Relaxed point defects in Mg3Nb2O8 (C2/c)

Each is one defect in a periodic cell, named by the atoms that it adds and removes. Nearby atoms may have rearranged, and its site needn't be the most stable one. Unless it was free, the lattice is the bulk crystal's, which may come from another functional.

O in place of one Mg atom (Mg23Nb16O65, charge -1, atomic moments summing to 0.9 μB), loosely relaxed in r2SCAN:
104
Lattice="-9.7646 -2.9644 4.4374 -9.1045 2.9644 -5.7916 0.6601 -5.9287 -10.2291" pbc="T T T"
O -12.251 -3.816 -13.144
O -7.711 -3.79 -12.982
Mg -13.787 -5.089 -12.548
Nb -10.861 -4.901 -12.297
Nb -6.562 -4.953 -12.155
Mg -8.696 -2.08 -12.182
Mg -3.484 -5.088 -11.802
O -5.557 -2.926 -11.826
O -9.873 -3.652 -11.384
O -17.147 -5.24 -11.083
O -5.047 -3.909 -11.028
O -12.321 -5.3 -10.934
O -12.436 -2.121 -10.574
O -7.45 -5.227 -10.421
O -7.684 -2.261 -10.411
Nb -16.117 -3.999 -10.186
O -2.961 -5.069 -9.892
Mg -13.226 -3.805 -9.872
Nb -11.041 -1.035 -9.743
Mg -8.854 -3.87 -9.62
O -14.732 -5.078 -9.487
Nb -6.663 -0.99 -9.529
Mg -4.361 -3.725 -9.181
Nb -1.513 -3.969 -9.097
O -10.192 -5.29 -8.875
O -9.982 -2.25 -8.872
O -5.281 -2.09 -8.655
O -17.082 -3.657 -8.496
O -12.399 -6.583 -8.377
O -12.518 -0.625 -8.367
O -5.349 -5.278 -8.327
O -0.566 -5.244 -8.167
O -12.459 -3.698 -8.075
O -7.636 -6.581 -7.858
O -7.848 -3.656 -7.855
O -7.64 -0.649 -7.813
O -3.029 -3.586 -7.647
Mg -13.441 -2.179 -7.361
Nb -11.327 -4.904 -7.206
Mg -8.996 -7.985 -7.077
Mg -9.033 -2.093 -7.09
Nb -6.837 -4.902 -6.954
Mg -4.656 -2.12 -6.766
Mg -3.93 -5.106 -6.668
O -10.346 -6.653 -6.307
O -10.18 -3.722 -6.332
O -15.023 -3.401 -6.335
O -10.383 -0.687 -6.312
O -5.458 -3.787 -6.104
O -17.327 -2.277 -5.952
O -5.546 -6.507 -5.805
O -12.668 0.625 -5.821
O -12.544 -5.324 -5.687
O -5.527 -0.619 -5.749
O -0.96 -3.643 -5.619
O -12.757 -2.105 -5.483
O -7.811 -5.251 -5.291
O -8.03 -2.288 -5.312
O -7.815 0.651 -5.259
O -3.233 -2.334 -5.134
Mg -13.534 -3.804 -4.861
Mg -14.286 -0.828 -4.905
Nb -11.366 -1.027 -4.63
Mg -9.199 -3.895 -4.548
Nb -7.012 -1.044 -4.45
Mg -9.221 2.053 -4.546
Mg -4.852 -3.796 -4.203
Mg -4.07 -0.816 -4.131
O -15.145 -2.309 -3.843
O -10.334 -2.277 -3.762
O -10.581 0.661 -3.775
O -10.501 -5.281 -3.714
O -5.623 -2.088 -3.553
O -17.618 -0.679 -3.414
O -12.834 -0.626 -3.267
O -5.721 -5.305 -3.195
O -1.124 -2.307 -3.076
O -5.666 0.692 -3.141
O -12.902 -3.808 -2.929
O -8.202 -3.67 -2.746
O -7.984 -0.671 -2.745
Nb -16.61 -1.921 -2.515
Mg -13.684 -2.126 -2.241
O -3.464 -0.856 -2.243
Nb -11.525 -4.922 -2.076
Mg -9.357 -2.09 -1.975
Nb -7.204 -4.918 -1.817
Mg -4.989 -2.132 -1.663
O -15.214 -0.851 -1.647
Nb -2.083 -1.974 -1.398
O -10.511 -3.667 -1.188
O -10.69 -0.665 -1.231
O -5.828 -3.769 -1.004
O -5.857 -0.623 -0.653
O -1.063 -0.721 -0.53
O -13.049 -2.105 -0.354
O -8.36 -2.236 -0.19
Mg -14.519 -0.791 0.252
Nb -11.609 -1.014 0.493
Mg -9.528 -3.868 0.601
Nb -7.325 -1.011 0.703
Mg -4.421 -0.814 0.988
O -10.627 -2.294 1.37
O -5.951 -2.106 1.566

O in place of one Mg atom (Mg23Nb16O65, charge -3, atomic moments summing to 0.9 μB), loosely relaxed in r2SCAN:
104
Lattice="-9.7646 -2.9644 4.4374 -9.1045 2.9644 -5.7916 0.6601 -5.9287 -10.2291" pbc="T T T"
O -12.296 -3.85 -13.15
O -7.565 -3.713 -13.007
Mg -13.838 -5.104 -12.516
Nb -10.908 -4.973 -12.333
Mg -8.713 -2.144 -12.215
Nb -6.527 -4.881 -12.022
Mg -3.632 -5.042 -11.782
O -9.853 -3.752 -11.473
O -5.188 -3.914 -11.171
O -17.174 -5.246 -11.078
O -12.339 -5.322 -10.928
O -12.47 -2.138 -10.575
O -7.637 -2.527 -10.526
O -7.581 -5.37 -10.389
Nb -16.125 -4.029 -10.162
O -3.027 -5.113 -9.892
Mg -13.223 -3.828 -9.866
Nb -11.002 -1.038 -9.718
Mg -8.936 -3.991 -9.645
O -14.764 -5.092 -9.467
Nb -6.922 -1.148 -9.513
Mg -4.518 -3.754 -9.343
Nb -1.612 -4.016 -9.07
O -10.44 -2.741 -8.95
O -14.871 -2.367 -8.966
O -9.115 -1.194 -8.989
O -10.234 -5.382 -8.825
O -5.404 -2.139 -8.675
O -17.16 -3.666 -8.508
O -12.453 -6.618 -8.38
O -5.424 -5.312 -8.328
O -12.517 -0.656 -8.349
O -0.613 -5.291 -8.179
O -12.599 -3.785 -8.01
O -7.933 -3.69 -7.867
O -7.694 -6.63 -7.815
O -3.116 -3.619 -7.679
O -7.408 -0.746 -7.571
Mg -13.464 -2.168 -7.38
Nb -11.388 -4.941 -7.164
Mg -9.08 -2.104 -7.113
Mg -9.052 -8.03 -7.046
Nb -6.891 -4.921 -6.953
Mg -4.789 -2.119 -6.795
Mg -3.975 -5.122 -6.664
O -10.42 -6.686 -6.282
O -10.234 -3.75 -6.297
O -15.234 -3.507 -6.316
O -10.448 -0.707 -6.34
O -5.518 -3.807 -6.105
O -17.432 -2.346 -5.916
O -5.585 -6.513 -5.802
O -12.747 0.582 -5.787
O -12.616 -5.349 -5.668
O -1.036 -3.708 -5.678
O -5.507 -0.625 -5.674
O -12.816 -2.159 -5.489
O -7.851 -5.268 -5.287
O -8.09 -2.283 -5.261
O -7.829 0.65 -5.232
O -3.263 -2.388 -5.112
Mg -13.733 -3.819 -4.877
Mg -14.306 -0.83 -4.887
Nb -11.406 -1.087 -4.653
Mg -9.226 -3.926 -4.524
Mg -9.206 2.023 -4.521
Nb -7.061 -1.037 -4.374
Mg -4.853 -3.828 -4.21
Mg -4.129 -0.86 -4.101
O -15.108 -2.289 -3.808
O -10.385 -2.318 -3.754
O -10.589 0.605 -3.794
O -10.563 -5.322 -3.713
O -5.663 -2.159 -3.539
O -17.67 -0.756 -3.391
O -12.831 -0.668 -3.254
O -5.747 0.595 -3.166
O -1.322 -2.14 -3.101
O -12.982 -3.862 -2.94
O -8.259 -3.744 -2.692
O -8.007 -0.728 -2.702
Nb -16.585 -1.953 -2.485
Mg -13.711 -2.162 -2.213
O -3.593 -0.85 -2.174
Nb -11.608 -4.959 -2.081
Mg -9.377 -2.127 -1.969
Nb -7.252 -5.001 -1.764
Mg -5.095 -2.155 -1.648
O -15.214 -0.859 -1.591
Nb -2.178 -1.954 -1.383
O -10.581 -3.702 -1.202
O -10.743 -0.725 -1.225
O -5.864 -3.83 -0.977
O -5.951 -0.693 -0.605
O -1.115 -0.747 -0.491
O -13.085 -2.152 -0.325
O -8.419 -2.338 -0.164
Mg -14.591 -0.847 0.312
Nb -11.66 -1.058 0.509
Mg -9.593 -3.896 0.618
Nb -7.419 -1.075 0.724
Mg -4.52 -0.832 0.996
O -10.664 -2.319 1.399
O -6.011 -2.143 1.611

O in place of one Nb atom (Mg24Nb15O65, charge +1, atomic moments summing to 1.6 μB), loosely relaxed in r2SCAN:
104
Lattice="-9.7646 -2.9644 4.4374 -9.1045 2.9644 -5.7916 0.6601 -5.9287 -10.2291" pbc="T T T"
O -12.269 -3.804 -13.115
O -7.564 -3.689 -12.954
Nb -10.891 -4.915 -12.252
Mg -8.785 -2.164 -12.17
Nb -6.533 -4.913 -12.042
Mg -3.625 -5.093 -11.8
O -9.862 -3.686 -11.36
O -5.149 -3.82 -11.202
O -12.34 -5.303 -10.918
O -17.119 -4.951 -10.625
O -12.408 -2.102 -10.568
O -7.499 -5.277 -10.373
O -7.71 -2.28 -10.434
O -16.608 -3.997 -9.951
O -2.986 -5.072 -9.915
Mg -13.372 -3.72 -9.93
Nb -11.01 -1.016 -9.733
Mg -8.849 -3.884 -9.593
Nb -6.711 -1.025 -9.539
O -14.572 -5.161 -9.275
Mg -4.518 -3.801 -9.317
Nb -1.581 -3.991 -9.088
O -10.22 -5.289 -8.85
O -14.709 -2.29 -8.926
O -9.998 -2.259 -8.838
O -17.154 -3.784 -8.676
O -5.3 -2.104 -8.697
O -12.564 -6.521 -8.396
O -5.35 -5.343 -8.315
O -0.63 -5.281 -8.176
O -12.552 -3.798 -8.04
O -7.675 -0.664 -7.857
O -7.647 -6.62 -7.828
O -7.842 -3.675 -7.83
O -3.043 -3.556 -7.731
Mg -14.079 -5.105 -7.384
Mg -13.272 -2.096 -7.37
Mg -9.078 -7.943 -7.194
Nb -11.181 -4.876 -7.191
Mg -9.004 -2.063 -7.057
Nb -6.831 -4.936 -6.928
Mg -4.697 -2.115 -6.789
Mg -3.847 -5.026 -6.698
O -14.99 -3.574 -6.471
O -10.375 -6.609 -6.326
O -10.169 -3.642 -6.287
O -10.375 -0.641 -6.283
O -5.424 -3.814 -6.127
O -17.248 -2.342 -6.037
O -5.448 -6.525 -5.917
O -12.649 -5.299 -5.828
O -5.554 -0.608 -5.767
O -12.623 0.658 -5.817
O -0.949 -3.649 -5.637
O -12.758 -2.103 -5.466
O -7.888 -5.148 -5.338
O -8.036 -2.234 -5.264
O -7.82 0.709 -5.26
O -3.221 -2.348 -5.151
Mg -14.279 -0.84 -4.867
Mg -13.537 -3.79 -4.811
Nb -11.362 -1.014 -4.62
Mg -9.207 -3.838 -4.485
Nb -7.006 -1.005 -4.371
Mg -9.269 1.955 -4.436
Mg -4.823 -3.763 -4.239
Mg -4.063 -0.847 -4.123
O -15.167 -2.35 -3.893
O -10.526 -5.285 -3.75
O -10.35 -2.257 -3.727
O -10.591 0.649 -3.713
O -5.611 -2.104 -3.542
O -17.642 -0.662 -3.382
O -12.864 -0.619 -3.253
O -5.727 0.59 -3.181
O -1.092 -2.286 -3.056
O -12.911 -3.817 -2.924
O -8.16 -3.716 -2.735
O -7.999 -0.674 -2.704
O -3.359 -3.535 -2.571
Nb -16.646 -1.954 -2.53
Mg -14.409 0.76 -2.366
Mg -13.723 -2.157 -2.261
O -3.436 -0.82 -2.227
Nb -11.52 -4.915 -2.085
Nb -7.035 -4.873 -1.856
Mg -9.348 -2.076 -1.947
Mg -4.957 -2.1 -1.653
O -15.26 -0.856 -1.689
Nb -2.037 -1.899 -1.376
O -10.495 -3.678 -1.205
O -10.732 -0.681 -1.191
O -5.781 -3.75 -0.958
O -5.877 -0.617 -0.649
O -0.979 -0.657 -0.48
O -13.109 -2.117 -0.369
O -8.363 -2.287 -0.168
Mg -14.678 -0.917 0.185
Nb -11.727 -1.009 0.463
Mg -9.498 -3.892 0.567
Nb -7.342 -1.046 0.717
Mg -4.434 -0.817 0.999
O -10.716 -2.282 1.324
O -5.949 -2.124 1.55

O in place of one Nb atom (Mg24Nb15O65, charge -1, atomic moments summing to 1.7 μB), loosely relaxed in r2SCAN:
104
Lattice="-9.7646 -2.9644 4.4374 -9.1045 2.9644 -5.7916 0.6601 -5.9287 -10.2291" pbc="T T T"
O -12.194 -3.796 -13.173
O -7.552 -3.697 -12.917
Nb -10.873 -4.887 -12.26
Mg -8.671 -2.053 -12.172
Nb -6.522 -4.932 -12.036
Mg -3.619 -5.097 -11.807
O -9.838 -3.654 -11.391
O -5.133 -3.809 -11.221
O -16.755 -5.381 -10.877
O -12.387 -5.263 -10.942
O -12.41 -2.098 -10.6
O -7.481 -5.26 -10.358
O -7.719 -2.27 -10.365
O -16.101 -4.551 -10.142
Mg -13.425 -3.685 -9.98
O -2.951 -5.063 -9.931
Nb -11.036 -1.026 -9.722
Mg -8.832 -3.861 -9.59
Nb -6.694 -0.969 -9.569
O -14.88 -5.147 -9.49
Mg -4.508 -3.788 -9.315
Nb -1.55 -3.974 -9.088
O -10.254 -5.265 -8.871
O -10.023 -2.272 -8.836
O -5.297 -2.103 -8.687
O -12.598 -6.526 -8.434
O -12.464 -0.595 -8.36
O -5.308 -5.388 -8.336
O -0.482 -5.209 -8.233
O -17.18 -3.59 -8.246
O -12.653 -3.839 -8.095
O -7.661 -6.62 -7.811
O -7.886 -3.691 -7.823
O -7.648 -0.666 -7.833
O -3.032 -3.592 -7.726
Mg -14.166 -5.093 -7.477
Mg -13.4 -2.12 -7.38
Nb -11.237 -4.856 -7.202
Mg -9.035 -7.944 -7.112
Mg -8.997 -2.076 -7.083
Nb -6.939 -4.935 -6.795
Mg -4.719 -2.117 -6.798
Mg -3.914 -5.066 -6.716
O -14.938 -3.596 -6.444
O -10.385 -6.576 -6.346
O -10.254 -3.605 -6.305
O -10.366 -0.628 -6.299
O -5.432 -6.469 -6.082
O -5.456 -3.796 -6.123
O -17.178 -2.241 -5.898
O -12.66 -5.302 -5.841
O -5.556 -0.619 -5.751
O -12.612 0.665 -5.815
O -0.978 -3.634 -5.623
O -12.744 -2.114 -5.481
O -7.96 -5.12 -5.321
O -8.064 -2.221 -5.282
O -7.813 0.674 -5.259
O -3.244 -2.339 -5.14
Mg -14.336 -0.878 -4.938
Mg -13.545 -3.802 -4.818
Nb -11.378 -1.005 -4.64
Mg -9.231 -3.833 -4.496
Nb -7.018 -1.031 -4.373
Mg -9.206 1.976 -4.437
Mg -4.823 -3.751 -4.246
Mg -4.093 -0.832 -4.125
O -15.126 -2.365 -3.864
O -10.579 -5.242 -3.762
O -10.369 -2.24 -3.728
O -10.559 0.657 -3.709
O -5.613 -2.1 -3.542
O -17.626 -0.671 -3.349
O -12.848 -0.611 -3.269
O -5.606 -5.265 -3.224
O -5.716 0.61 -3.2
O -1.092 -2.281 -3.06
O -12.917 -3.829 -2.919
O -8.206 -3.63 -2.759
O -7.998 -0.666 -2.702
Nb -16.619 -1.979 -2.52
Mg -14.38 0.76 -2.405
Mg -13.691 -2.149 -2.279
O -3.452 -0.834 -2.233
Nb -11.526 -4.919 -2.066
Nb -7.181 -4.997 -2.018
Mg -9.337 -2.088 -1.949
O -15.21 -0.872 -1.704
Mg -4.999 -2.164 -1.64
Nb -2.042 -1.897 -1.383
O -10.503 -3.679 -1.176
O -10.74 -0.676 -1.176
O -5.783 -3.827 -1.004
O -5.866 -0.61 -0.656
O -0.98 -0.66 -0.474
O -13.08 -2.124 -0.38
O -8.389 -2.222 -0.134
Mg -14.622 -0.899 0.166
Nb -11.71 -1.01 0.487
Mg -9.464 -3.873 0.595
Nb -7.33 -1.016 0.76
Mg -4.437 -0.801 0.977
O -10.707 -2.267 1.375
O -5.938 -2.147 1.529

O in place of one Nb atom (Mg24Nb15O65, charge -3), loosely relaxed in r2SCAN:
104
Lattice="-9.7646 -2.9644 4.4374 -9.1045 2.9644 -5.7916 0.6601 -5.9287 -10.2291" pbc="T T T"
O -12.165 -3.783 -13.218
O -7.581 -3.727 -12.894
Mg -13.815 -5.066 -12.581
Nb -10.897 -4.873 -12.268
Mg -8.652 -2.059 -12.182
Nb -6.506 -4.94 -12.061
Mg -3.614 -5.105 -11.825
O -9.843 -3.66 -11.377
O -5.124 -3.802 -11.253
O -16.858 -5.53 -11.063
O -12.38 -5.268 -10.961
O -12.426 -2.109 -10.589
O -7.495 -5.255 -10.409
O -7.716 -2.256 -10.353
O -2.937 -5.056 -9.96
O -16.339 -4.74 -10.002
Mg -13.656 -3.658 -10.031
Nb -11.043 -1.067 -9.729
Mg -8.793 -3.876 -9.572
Nb -6.696 -0.94 -9.569
O -14.9 -5.187 -9.48
Mg -4.535 -3.778 -9.347
Nb -1.565 -3.971 -9.085
O -10.244 -5.267 -8.873
O -10.003 -2.289 -8.832
O -5.285 -2.081 -8.703
O -5.343 -5.34 -8.481
O -12.552 -6.548 -8.426
O -12.449 -0.608 -8.348
O -0.501 -5.194 -8.219
O -12.681 -3.848 -8.117
O -17.26 -3.49 -8.143
O -7.656 -6.64 -7.815
O -7.842 -3.777 -7.802
O -7.619 -0.679 -7.818
O -3.05 -3.603 -7.716
Mg -14.235 -5.077 -7.546
Mg -13.413 -2.123 -7.371
Nb -11.268 -4.863 -7.221
Mg -8.942 -2.148 -7.098
Mg -8.939 -7.961 -6.993
Mg -4.709 -2.123 -6.82
Mg -3.999 -5.122 -6.744
Nb -6.882 -5.04 -6.703
O -14.935 -3.583 -6.452
O -10.384 -6.566 -6.334
O -10.272 -3.617 -6.317
O -10.351 -0.646 -6.313
O -5.457 -3.764 -6.121
O -5.425 -6.399 -6.02
O -12.663 -5.298 -5.833
O -17.153 -2.191 -5.831
O -5.539 -0.637 -5.751
O -12.602 0.669 -5.821
O -0.987 -3.65 -5.621
O -12.731 -2.105 -5.476
O -7.979 -5.102 -5.278
O -8.066 -2.243 -5.282
O -7.814 0.611 -5.271
O -3.235 -2.335 -5.124
Mg -14.316 -0.856 -4.909
Mg -13.543 -3.79 -4.821
Nb -11.349 -0.979 -4.641
Mg -9.246 -3.831 -4.488
Mg -9.142 2.035 -4.473
Nb -7.012 -1.054 -4.383
Mg -4.816 -3.746 -4.257
Mg -4.104 -0.816 -4.133
O -15.104 -2.365 -3.859
O -10.592 -5.23 -3.75
O -10.364 -2.232 -3.721
O -10.529 0.667 -3.721
O -5.598 -2.109 -3.535
O -17.615 -0.707 -3.369
O -12.821 -0.602 -3.277
O -5.623 -5.205 -3.184
O -5.695 0.605 -3.236
O -1.085 -2.297 -3.082
O -12.905 -3.829 -2.913
O -8.208 -3.582 -2.751
O -7.987 -0.677 -2.724
Nb -16.599 -1.962 -2.495
Mg -13.656 -2.129 -2.281
O -3.44 -0.842 -2.253
Nb -7.2 -4.958 -1.992
Nb -11.517 -4.927 -2.045
Mg -9.327 -2.066 -1.934
O -15.165 -0.883 -1.719
Mg -4.987 -2.169 -1.637
Nb -2.031 -1.918 -1.406
O -10.491 -3.68 -1.163
O -10.728 -0.678 -1.18
O -5.776 -3.81 -0.966
O -5.844 -0.609 -0.712
O -0.998 -0.684 -0.494
O -13.055 -2.124 -0.379
O -8.369 -2.171 -0.129
Mg -14.597 -0.858 0.164
Nb -11.669 -1.022 0.499
Mg -9.445 -3.834 0.609
Nb -7.297 -0.949 0.779
Mg -4.441 -0.777 0.955
O -10.664 -2.256 1.413
O -5.922 -2.122 1.536

O in place of one Nb atom (Mg24Nb15O65, charge -5), loosely relaxed in r2SCAN:
104
Lattice="-9.7646 -2.9644 4.4374 -9.1045 2.9644 -5.7916 0.6601 -5.9287 -10.2291" pbc="T T T"
O -12.152 -3.796 -13.2
O -7.552 -3.696 -12.91
Mg -13.78 -5.041 -12.556
Nb -10.861 -4.902 -12.267
Nb -6.456 -4.91 -12.088
Mg -8.704 -2.158 -12.107
Mg -3.572 -5.102 -11.805
O -9.807 -3.684 -11.351
O -5.092 -3.829 -11.202
O -12.273 -5.305 -10.967
O -12.436 -2.133 -10.578
O -7.451 -5.241 -10.422
O -7.701 -2.171 -10.295
Mg -13.77 -3.656 -9.959
O -2.914 -5.08 -9.94
Nb -11.052 -1.109 -9.71
Mg -8.737 -3.862 -9.564
Nb -6.731 -0.835 -9.387
O -14.616 -5.185 -9.274
Mg -4.497 -3.773 -9.311
Nb -1.514 -3.996 -9.12
O -10.17 -5.28 -8.896
O -16.615 -3.633 -8.928
O -9.994 -2.315 -8.818
O -5.282 -2.074 -8.694
O -5.319 -5.347 -8.472
O -12.345 -6.621 -8.338
O -12.432 -0.608 -8.334
O -0.466 -5.224 -8.225
O -12.565 -3.777 -8.033
O -7.654 -6.649 -7.855
O -7.798 -3.744 -7.813
O -3.025 -3.625 -7.713
O -7.701 -0.583 -7.734
Mg -14.237 -5.048 -7.467
Nb -11.242 -4.892 -7.259
Mg -13.403 -2.1 -7.347
Mg -8.911 -8.09 -7.108
Mg -8.946 -2.138 -7.074
Mg -4.785 -2.072 -6.801
Nb -6.87 -5.057 -6.739
Mg -3.989 -5.127 -6.731
O -14.954 -3.531 -6.43
O -10.319 -6.628 -6.321
O -10.227 -3.672 -6.319
O -10.389 -0.688 -6.33
O -5.452 -3.761 -6.133
O -5.43 -6.394 -6.007
O -17.167 -2.222 -5.898
O -12.653 -5.325 -5.842
O -12.631 0.643 -5.83
O -5.576 -0.592 -5.708
O -1.074 -3.691 -5.62
O -12.756 -2.103 -5.455
O -7.997 -5.129 -5.351
O -8.043 -2.333 -5.285
O -7.976 0.461 -5.171
O -3.283 -2.322 -5.133
Mg -14.396 -0.885 -4.898
Mg -13.555 -3.8 -4.841
Nb -11.365 -0.983 -4.633
Mg -9.235 -3.869 -4.508
Mg -9.125 2.047 -4.513
Nb -7.044 -1.086 -4.397
Mg -4.787 -3.705 -4.279
Mg -4.142 -0.779 -4.129
O -10.653 -5.211 -3.813
O -15.174 -2.322 -3.816
O -10.333 -2.239 -3.756
O -10.533 0.668 -3.754
O -17.584 -0.732 -3.678
O -5.587 -2.101 -3.529
O -12.799 -0.618 -3.259
O -5.512 -5.109 -3.158
O -5.647 0.622 -3.213
O -1.108 -2.319 -3.131
O -12.949 -3.832 -2.914
O -8.143 -3.627 -2.773
O -7.94 -0.692 -2.685
O -8.709 -6.306 -2.286
Mg -13.762 -2.144 -2.293
Nb -16.772 -1.624 -2.271
O -3.458 -0.855 -2.264
Nb -11.577 -4.976 -2.09
Nb -7.161 -5.024 -2.002
Mg -9.299 -2.085 -1.983
O -15.09 -0.827 -1.682
Mg -5.01 -2.171 -1.644
Nb -2.069 -1.97 -1.445
O -10.495 -3.722 -1.26
O -17.55 -0.1 -1.296
O -10.661 -0.692 -1.228
O -5.817 -3.803 -0.978
O -5.819 -0.618 -0.699
O -1.109 -0.707 -0.538
O -13.042 -2.113 -0.386
O -8.347 -2.167 -0.202
Mg -14.567 -0.773 0.218
Mg -9.484 -3.886 0.487
Nb -11.632 -1.035 0.466
Nb -7.292 -0.969 0.739
Mg -4.431 -0.792 0.966
O -10.633 -2.311 1.325
O -5.912 -2.114 1.551

O in place of one Nb atom (Mg24Nb15O65, charge -2, atomic moments summing to 0.9 μB), loosely relaxed in r2SCAN:
104
Lattice="-9.7646 -2.9644 4.4374 -9.1045 2.9644 -5.7916 0.6601 -5.9287 -10.2291" pbc="T T T"
O -12.173 -3.79 -13.209
O -7.56 -3.698 -12.921
Mg -13.792 -5.072 -12.601
Nb -10.896 -4.883 -12.265
Mg -8.674 -2.056 -12.167
Nb -6.521 -4.938 -12.051
Mg -3.628 -5.107 -11.826
O -9.843 -3.663 -11.383
O -5.135 -3.802 -11.25
O -16.761 -5.396 -10.877
O -12.388 -5.264 -10.946
O -12.408 -2.092 -10.6
O -7.503 -5.257 -10.4
O -7.716 -2.271 -10.358
O -16.107 -4.572 -10.146
O -2.944 -5.055 -9.961
Mg -13.533 -3.659 -10.02
Nb -11.033 -1.045 -9.724
Mg -8.803 -3.876 -9.565
Nb -6.696 -0.963 -9.562
O -14.916 -5.177 -9.462
Mg -4.546 -3.797 -9.335
Nb -1.573 -3.974 -9.082
O -10.249 -5.272 -8.872
O -10.007 -2.286 -8.833
O -5.289 -2.09 -8.694
O -5.341 -5.361 -8.458
O -12.595 -6.531 -8.441
O -12.453 -0.601 -8.353
O -0.483 -5.202 -8.234
O -17.188 -3.573 -8.216
O -12.664 -3.84 -8.11
O -7.662 -6.663 -7.792
O -7.854 -3.772 -7.79
O -7.634 -0.679 -7.821
O -3.05 -3.613 -7.722
Mg -14.164 -5.086 -7.48
Mg -13.409 -2.118 -7.379
Nb -11.246 -4.858 -7.214
Mg -9.046 -7.95 -7.101
Mg -8.956 -2.133 -7.091
Mg -4.71 -2.128 -6.807
Mg -4.004 -5.129 -6.738
Nb -6.878 -5.034 -6.722
O -14.941 -3.593 -6.446
O -10.391 -6.569 -6.341
O -10.261 -3.612 -6.307
O -10.357 -0.637 -6.302
O -5.455 -3.777 -6.116
O -5.421 -6.427 -5.985
O -17.174 -2.23 -5.864
O -12.666 -5.292 -5.846
O -5.548 -0.619 -5.761
O -12.608 0.67 -5.825
O -0.971 -3.635 -5.618
O -12.738 -2.11 -5.483
O -7.966 -5.129 -5.283
O -8.065 -2.225 -5.275
O -7.807 0.674 -5.261
O -3.235 -2.332 -5.132
Mg -14.319 -0.856 -4.926
Mg -13.544 -3.792 -4.817
Nb -11.362 -1 -4.638
Mg -9.234 -3.837 -4.492
Nb -7.011 -1.031 -4.379
Mg -9.209 1.974 -4.435
Mg -4.82 -3.754 -4.25
Mg -4.094 -0.825 -4.132
O -15.114 -2.356 -3.863
O -10.589 -5.241 -3.756
O -10.365 -2.244 -3.722
O -10.545 0.648 -3.707
O -5.607 -2.101 -3.547
O -17.63 -0.677 -3.339
O -12.832 -0.609 -3.276
O -5.615 -5.242 -3.197
O -5.708 0.611 -3.228
O -1.084 -2.285 -3.063
O -12.914 -3.828 -2.916
O -8.214 -3.626 -2.751
O -7.995 -0.669 -2.718
Nb -16.612 -1.976 -2.519
Mg -13.681 -2.132 -2.287
O -3.441 -0.839 -2.247
Nb -11.521 -4.919 -2.052
Nb -7.189 -4.99 -1.998
Mg -9.324 -2.08 -1.936
O -15.206 -0.856 -1.71
Mg -4.997 -2.167 -1.645
Nb -2.031 -1.908 -1.389
O -10.494 -3.678 -1.168
O -10.737 -0.68 -1.181
O -5.78 -3.817 -0.986
O -5.856 -0.608 -0.704
O -0.977 -0.666 -0.469
O -13.074 -2.123 -0.389
O -8.375 -2.185 -0.122
Mg -14.605 -0.886 0.156
Nb -11.698 -1.008 0.477
Mg -9.448 -3.849 0.602
Nb -7.306 -0.961 0.779
Mg -4.445 -0.78 0.955
O -10.706 -2.269 1.377
O -5.927 -2.128 1.529
